Relaxed crystal structures

CaZn2Ga2P4 (R-3m), relaxed in r2SCAN:
{"group": "R-3m", "cell": {"a": 3.941, "c": 40.395}, "sites": [["Ca", "3a", 0, 0, 0], ["Zn", "6c", 0, 0, 0.1355], ["Ga", "6c", 0, 0, 0.2634], ["P", "6c", 0, 0, 0.3795], ["P", "6c", 0, 0, 0.2064]]}

CaMg2Ga2P4 (R-3m), relaxed in r2SCAN:
{"group": "R-3m", "cell": {"a": 4.086, "c": 40.039}, "sites": [["Ca", "3a", 0, 0, 0], ["Mg", "6c", 0, 0, 0.1399], ["Ga", "6c", 0, 0, 0.2643], ["P", "6c", 0, 0, 0.3789], ["P", "6c", 0, 0, 0.2073]]}

Mg3Ga2P4 (I-42m), relaxed in r2SCAN:
{"group": "I-42m", "cell": {"a": 5.77, "c": 11.448}, "sites": [["Mg", "2a", 0, 0, 0], ["Mg", "4c", 0, 0.5, 0], ["Ga", "4e", 0, 0, 0.2593], ["P", "8i", 0.2422, 0.2422, 0.1343]]}

Mg3Ga2P4 (Pbam), relaxed in r2SCAN:
{"group": "Pbam", "cell": {"a": 13.895, "b": 6.466, "c": 4.08}, "sites": [["Mg", "2a", 0, 0, 0], ["Mg", "4h", 0.0831, 0.6421, 0.5], ["Ga", "4g", 0.8226, 0.6408, 0], ["P", "4h", 0.9095, 0.7617, 0.5], ["P", "4g", 0.1661, 0.7346, 0]]}

NaGa4SiP3 (Cm), relaxed in r2SCAN:
{"group": "Cm", "cell": {"a": 27.814, "b": 3.938, "c": 6.63, "beta": 93.63}, "sites": [["Na", "2a", 0.5802, 0, 0.219], ["Na", "2a", 0.3845, 0, 0.1137], ["Ga", "2a", 0.4659, 0, 0.8156], ["Ga", "2a", 0.9704, 0, 0.3469], ["Ga", "2a", 0.0762, 0, 0.8807], ["Ga", "2a", 0.5799, 0, 0.6842], ["Ga", "2a", 0.6912, 0, 0.9169], ["Ga", "2a", 0.1843, 0, 0.4108], ["Ga", "2a", 0.3018, 0, 0.7648], ["Ga", "2a", 0.8016, 0, 0.2929], ["Si", "2a", 0.3844, 0, 0.6579], ["Si", "2a", 0.8856, 0, 0.4558], ["P", "2a", -0.006, 0, 0.0023], ["P", "2a", 0.5045, 0, 0.501], ["P", "2a", 0.1569, 0, 0.0642], ["P", "2a", 0.6586, 0, 0.5717], ["P", "2a", 0.777, 0, 0.9384], ["P", "2a", 0.2681, 0, 0.4286]]}

NaGaSi7 (C2/m), relaxed in r2SCAN:
{"group": "C2/m", "cell": {"a": 27.643, "b": 3.914, "c": 6.626, "beta": 93.88}, "sites": [["Na", "4i", 0.0975, 0, 0.045], ["Ga", "4i", 0.4045, 0, 0.2902], ["Si", "4i", 0.0192, 0, 0.3446], ["Si", "4i", 0.0977, 0, 0.5061], ["Si", "4i", 0.1777, 0, 0.4038], ["Si", "4i", 0.212, 0, 0.7424], ["Si", "4i", 0.2974, 0, 0.7642], ["Si", "4i", 0.3212, 0, 0.1149], ["Si", "4i", 0.4892, 0, 0.1712]]}

NaCaGa3P4 (Pmm2), relaxed in r2SCAN:
{"group": "Pmm2", "cell": {"a": 3.919, "b": 3.93, "c": 12.037}, "sites": [["Ga", "1a", 0, 0, 0], ["P", "1b", 0, 0.5, 0.1132], ["Ga", "1d", 0.5, 0.5, 0.2219], ["P", "1c", 0.5, 0, 0.3467], ["Ca", "1b", 0, 0.5, 0.4211], ["Na", "1c", 0.5, 0, 0.6016], ["P", "1b", 0, 0.5, 0.6598], ["Ga", "1d", 0.5, 0.5, 0.7768], ["P", "1c", 0.5, 0, 0.8907]]}

NaCaGa3P4 (P2221), relaxed in r2SCAN:
{"group": "P222_1", "cell": {"a": 5.536, "b": 12.076, "c": 5.558}, "sites": [["Ga", "2a", 0.7555, 0, 0], ["Ga", "4e", 0.2611, 0.2219, -0.006], ["P", "2c", 0, 0.1142, 0.25], ["P", "2d", 0.5, 0.8925, 0.25], ["P", "2c", 0, 0.6557, 0.25], ["P", "2d", 0.5, 0.3408, 0.25], ["Ca", "2c", 0, 0.4042, 0.25], ["Na", "2d", 0.5, 0.5854, 0.25]]}

Na2Ga2SiP4 (P-421m), relaxed in r2SCAN:
{"group": "P-42_1m", "cell": {"a": 5.401, "c": 12.204}, "sites": [["Na", "4e", 0.2411, 0.7411, 0.4193], ["Ga", "2a", 0, 0, 0], ["Ga", "2c", 0, 0.5, 0.2233], ["Si", "2c", 0, 0.5, 0.7724], ["P", "4e", 0.2369, 0.7369, 0.6654], ["P", "4e", 0.2597, 0.7597, 0.1126]]}

KZnGa3P4 (R3m), relaxed in PBEsol:
{"group": "R3m", "cell": {"a": 3.913, "c": 42.946}, "sites": [["K", "3a", 0, 0, 0.6137], ["Zn", "3a", 0, 0, 0.8843], ["Ga", "3a", 0, 0, 0.3508], ["Ga", "3a", 0, 0, 0.7565], ["Ga", "3a", 0, 0, 0.1637], ["P", "3a", 0, 0, -0.0013], ["P", "3a", 0, 0, 0.4063], ["P", "3a", 0, 0, 0.8122], ["P", "3a", 0, 0, 0.2206]]}

KZnGa3P4 (R3m), relaxed in r2SCAN:
{"group": "R3m", "cell": {"a": 3.925, "c": 43.266}, "sites": [["K", "3a", 0, 0, 0.6137], ["Zn", "3a", 0, 0, 0.8846], ["Ga", "3a", 0, 0, 0.351], ["Ga", "3a", 0, 0, 0.7563], ["Ga", "3a", 0, 0, 0.1632], ["P", "3a", 0, 0, -0.001], ["P", "3a", 0, 0, 0.4063], ["P", "3a", 0, 0, 0.8118], ["P", "3a", 0, 0, 0.2198]]}

KZnGaAl2P4 (P3m1), relaxed in PBEsol:
{"group": "P3m1", "cell": {"a": 3.916, "c": 14.378}, "sites": [["P", "1a", 0, 0, 0], ["Ga", "1b", "1/3", "2/3", 0.0571], ["P", "1b", "1/3", "2/3", 0.223], ["Al", "1c", "2/3", "1/3", 0.2735], ["P", "1c", "2/3", "1/3", 0.4405], ["Al", "1a", 0, 0, 0.4937], ["P", "1a", 0, 0, 0.6627], ["Zn", "1b", "1/3", "2/3", 0.6557], ["K", "1c", "2/3", "1/3", 0.8472]]}

KZnGa3P4 (P3m1), relaxed in r2SCAN:
{"group": "P3m1", "cell": {"a": 3.92, "c": 14.464}, "sites": [["P", "1a", 0, 0, 0], ["Ga", "1b", "1/3", "2/3", 0.0561], ["P", "1b", "1/3", "2/3", 0.2211], ["Ga", "1c", "2/3", "1/3", 0.2715], ["P", "1c", "2/3", "1/3", 0.4371], ["Ga", "1a", 0, 0, 0.4897], ["P", "1a", 0, 0, 0.6589], ["Zn", "1b", "1/3", "2/3", 0.6575], ["K", "1c", "2/3", "1/3", 0.8451]]}

KZnGa3P4 (P3m1), relaxed in PBEsol:
{"group": "P3m1", "cell": {"a": 3.906, "c": 14.377}, "sites": [["P", "1a", 0, 0, 0], ["Ga", "1b", "1/3", "2/3", 0.0568], ["P", "1b", "1/3", "2/3", 0.2222], ["Ga", "1c", "2/3", "1/3", 0.2729], ["P", "1c", "2/3", "1/3", 0.4389], ["Ga", "1a", 0, 0, 0.4921], ["P", "1a", 0, 0, 0.6618], ["Zn", "1b", "1/3", "2/3", 0.6582], ["K", "1c", "2/3", "1/3", 0.8463]]}

KZnGa3P4 (P3m1), relaxed in r2SCAN:
{"group": "P3m1", "cell": {"a": 3.922, "c": 28.985}, "sites": [["P", "1a", 0, 0, 0], ["Ga", "1b", "1/3", "2/3", 0.028], ["P", "1b", "1/3", "2/3", 0.1104], ["Ga", "1c", "2/3", "1/3", 0.1355], ["P", "1c", "2/3", "1/3", 0.2182], ["Ga", "1a", 0, 0, 0.2436], ["P", "1a", 0, 0, 0.3262], ["Ga", "1b", "1/3", "2/3", 0.3516], ["P", "1b", "1/3", "2/3", 0.4342], ["Ga", "1c", "2/3", "1/3", 0.4595], ["P", "1c", "2/3", "1/3", 0.5422], ["Ga", "1a", 0, 0, 0.5683], ["P", "1a", 0, 0, 0.6527], ["Zn", "1b", "1/3", "2/3", 0.652], ["K", "1c", "2/3", "1/3", 0.7446], ["P", "1b", "1/3", "2/3", 0.8266], ["Zn", "1a", 0, 0, 0.8306], ["K", "1c", "2/3", "1/3", 0.9226]]}
